Relaxed structures from a DFT study of MoH2 adsorbed on Si-terminated tetragonal MoSi2(112)

They can include metastable forms and reference structures, such as a clean host or a free molecule. Learned potentials proposed many of the starting structures, and made any amorphous part.

A slab (H2Mo25Si60), relaxed in rev-vdW-DF2 with the first 48 atoms held:
87
Lattice="12.8556 0 0 -3.222 9.6417 0 0 0 22.5" pbc="T T F"
Si 3.178 3.18 6
Si 9.606 3.18 6
Si -0.039 6.394 6
Si 6.389 6.394 6
Si 3.172 9.608 6
Si 9.6 9.608 6
Si 5.609 2.397 6.673
Si 12.036 2.397 6.673
Si 2.392 5.611 6.673
Si 8.82 5.611 6.673
Si -0.825 8.825 6.673
Si 5.603 8.825 6.673
Mo 1.581 1.583 7.321
Mo 8.009 1.583 7.321
Mo 4.793 4.797 7.321
Mo 11.22 4.797 7.321
Mo 1.576 8.011 7.321
Mo 8.004 8.011 7.321
Si 3.982 0.769 7.968
Si 10.41 0.769 7.968
Si 0.765 3.983 7.968
Si 7.193 3.983 7.968
Si 3.977 7.197 7.968
Si 10.404 7.197 7.968
Si 3.196 3.199 8.641
Si 9.624 3.199 8.641
Si -0.02 6.413 8.641
Si 6.407 6.413 8.641
Si 3.191 9.627 8.641
Si 9.619 9.627 8.641
Mo 5.597 2.385 9.289
Mo 12.024 2.385 9.289
Mo 2.38 5.599 9.289
Mo 8.808 5.599 9.289
Mo -0.836 8.813 9.289
Mo 5.591 8.813 9.289
Si 1.57 1.571 9.937
Si 7.997 1.571 9.937
Si 4.781 4.785 9.937
Si 11.209 4.785 9.937
Si 1.564 7.999 9.937
Si 7.992 7.999 9.937
Si 4 0.787 10.609
Si 10.428 0.787 10.609
Si 0.784 4.001 10.609
Si 7.212 4.001 10.609
Si 3.995 7.215 10.609
Si 10.423 7.215 10.609
Mo 3.184 3.185 11.227
Mo 9.63 3.18 11.252
Mo -0.02 6.409 11.283
Mo 6.397 6.4 11.297
Mo 3.177 9.635 11.267
Mo 9.608 9.617 11.258
Si 12.034 2.406 11.843
Si 8.817 5.596 11.85
Si -0.828 8.831 11.842
Si 5.573 8.843 11.849
Si 5.624 2.391 11.855
Si 2.395 5.614 11.857
Si 4.793 4.79 12.562
Si 1.58 1.563 12.708
Si 8.019 8.003 12.695
Si 8.004 1.576 12.79
Si 11.219 4.782 12.759
Si 1.593 7.999 12.751
Mo 4.011 0.803 13.17
Mo 10.458 0.803 13.165
Mo 0.807 4.017 13.178
Mo 7.256 3.998 13.168
Mo 3.994 7.24 13.172
Mo 10.43 7.237 13.17
Si 3.17 3.153 13.806
Si 9.64 3.16 13.852
Si -0.014 6.369 13.88
Si 3.194 9.605 13.873
Si 9.632 9.575 13.858
Si 6.344 6.295 13.99
Si -0.606 2.309 14.313
Si 8.946 5.581 14.308
Si 5.852 8.699 14.283
Si -0.646 8.769 14.309
Si 5.551 2.505 14.419
Si 2.55 5.523 14.427
Mo 4.725 4.693 15.031
H 5.125 3.063 15.992
H 3.113 5.075 16.005

A slab (H2Mo25Si60), relaxed in rev-vdW-DF2 with the first 48 atoms held:
87
Lattice="12.8556 0 0 -3.222 9.6417 0 0 0 22.5" pbc="T T F"
Si 3.178 3.18 6
Si 9.606 3.18 6
Si -0.039 6.394 6
Si 6.389 6.394 6
Si 3.172 9.608 6
Si 9.6 9.608 6
Si 5.609 2.397 6.673
Si 12.036 2.397 6.673
Si 2.392 5.611 6.673
Si 8.82 5.611 6.673
Si -0.825 8.825 6.673
Si 5.603 8.825 6.673
Mo 1.581 1.583 7.321
Mo 8.009 1.583 7.321
Mo 4.793 4.797 7.321
Mo 11.22 4.797 7.321
Mo 1.576 8.011 7.321
Mo 8.004 8.011 7.321
Si 3.982 0.769 7.968
Si 10.41 0.769 7.968
Si 0.765 3.983 7.968
Si 7.193 3.983 7.968
Si 3.977 7.197 7.968
Si 10.404 7.197 7.968
Si 3.196 3.199 8.641
Si 9.624 3.199 8.641
Si -0.02 6.413 8.641
Si 6.407 6.413 8.641
Si 3.191 9.627 8.641
Si 9.619 9.627 8.641
Mo 5.597 2.385 9.289
Mo 12.024 2.385 9.289
Mo 2.38 5.599 9.289
Mo 8.808 5.599 9.289
Mo -0.836 8.813 9.289
Mo 5.591 8.813 9.289
Si 1.57 1.571 9.937
Si 7.997 1.571 9.937
Si 4.781 4.785 9.937
Si 11.209 4.785 9.937
Si 1.564 7.999 9.937
Si 7.992 7.999 9.937
Si 4 0.787 10.609
Si 10.428 0.787 10.609
Si 0.784 4.001 10.609
Si 7.212 4.001 10.609
Si 3.995 7.215 10.609
Si 10.423 7.215 10.609
Mo 9.614 3.184 11.239
Mo 3.197 3.187 11.259
Mo -0.032 6.4 11.288
Mo 6.41 6.409 11.278
Mo 3.181 9.616 11.258
Mo 9.61 9.631 11.261
Si 5.607 2.402 11.842
Si 8.825 5.607 11.847
Si -0.85 8.841 11.849
Si 5.607 8.829 11.846
Si 12.049 2.385 11.871
Si 2.38 5.603 11.856
Si 11.232 4.776 12.561
Si 8.009 1.565 12.716
Si 4.789 4.793 12.745
Si 1.602 8.01 12.672
Si 1.576 1.584 12.779
Si 8.03 7.995 12.758
Mo 4.031 0.807 13.164
Mo 10.448 0.789 13.166
Mo 0.817 4.022 13.183
Mo 7.21 4.016 13.171
Mo -2.407 7.208 13.165
Mo 4.007 7.241 13.169
Si 9.561 3.136 13.854
Si 3.21 3.174 13.854
Si 6.417 6.386 13.873
Si 3.2 9.589 13.857
Si 9.642 9.59 13.863
Si -0.036 6.3 14.172
Si 5.778 2.339 14.315
Si 2.529 5.594 14.323
Si -0.539 8.672 14.268
Si 5.722 8.816 14.324
Si 11.985 2.503 14.375
Si 8.933 5.532 14.395
Mo 11.137 4.795 15.033
H -0.577 5.965 15.88
H 9.54 5.39 15.98
